Relaxed surfaces of PbZrO4 (P2/c)

Miller indices refer to the conventional cell with roughly a = 5.0 Å, b = 5.8 Å, c = 5.3 Å, beta = 91.5°. A slab's termination, or an adsorbate's site, needn't be the most stable one. Unless it was free, the lattice is the bulk crystal's, which may come from another functional.

A (111) slab (32 O, 8 Pb and 8 Zr atoms), relaxed in r2SCAN+rVV10:
48
Lattice="7.3315 0 0 3.4271 6.8949 0 0 0 26.6848" pbc="T T F"
O 3.592 6.329 7.553
O 8.062 6.226 7.782
O 5.773 4.067 7.871
O 2.526 3.658 8.374
Pb 7.745 4.283 8.447
Zr 6.1 0.484 8.496
O 7.67 2.026 8.557
Zr 4.212 4.902 8.753
Pb 2.36 1.543 9.009
O 4.461 1.705 9.323
O 5.587 6.418 9.621
O 10.024 6.175 9.979
O 7.547 4.445 10.582
O 4.652 4.3 10.807
O 2.27 2.188 11.064
Pb 4.403 2.332 11.523
Zr 6.082 5.725 11.534
O 6.502 1.772 11.577
O 4.227 0.142 11.877
Pb 9.753 6.486 12.046
Zr 8.031 3.077 12.052
O 4.538 6.635 12.542
O 9.516 4.503 12.744
O 6.594 4.35 13.034
O 4.164 2.545 13.651
O 1.242 2.392 13.941
O 6.22 0.26 14.143
Pb 1.006 0.409 14.638
Zr 2.727 3.818 14.633
O 6.532 6.753 14.807
O 4.256 5.123 15.108
Zr 4.676 1.17 15.151
Pb 6.355 4.563 15.161
O 8.489 4.707 15.621
O 6.107 2.595 15.878
O 3.212 2.449 16.103
O 0.734 0.72 16.706
O 5.172 0.477 17.063
O 6.298 5.19 17.362
Pb 8.398 5.352 17.676
Zr 6.547 1.993 17.931
O 3.088 4.869 18.128
Pb 3.014 2.612 18.238
Zr 4.659 6.411 18.189
O 8.232 3.237 18.311
O 4.985 2.828 18.814
O 2.696 0.669 18.903
O 7.166 0.566 19.132
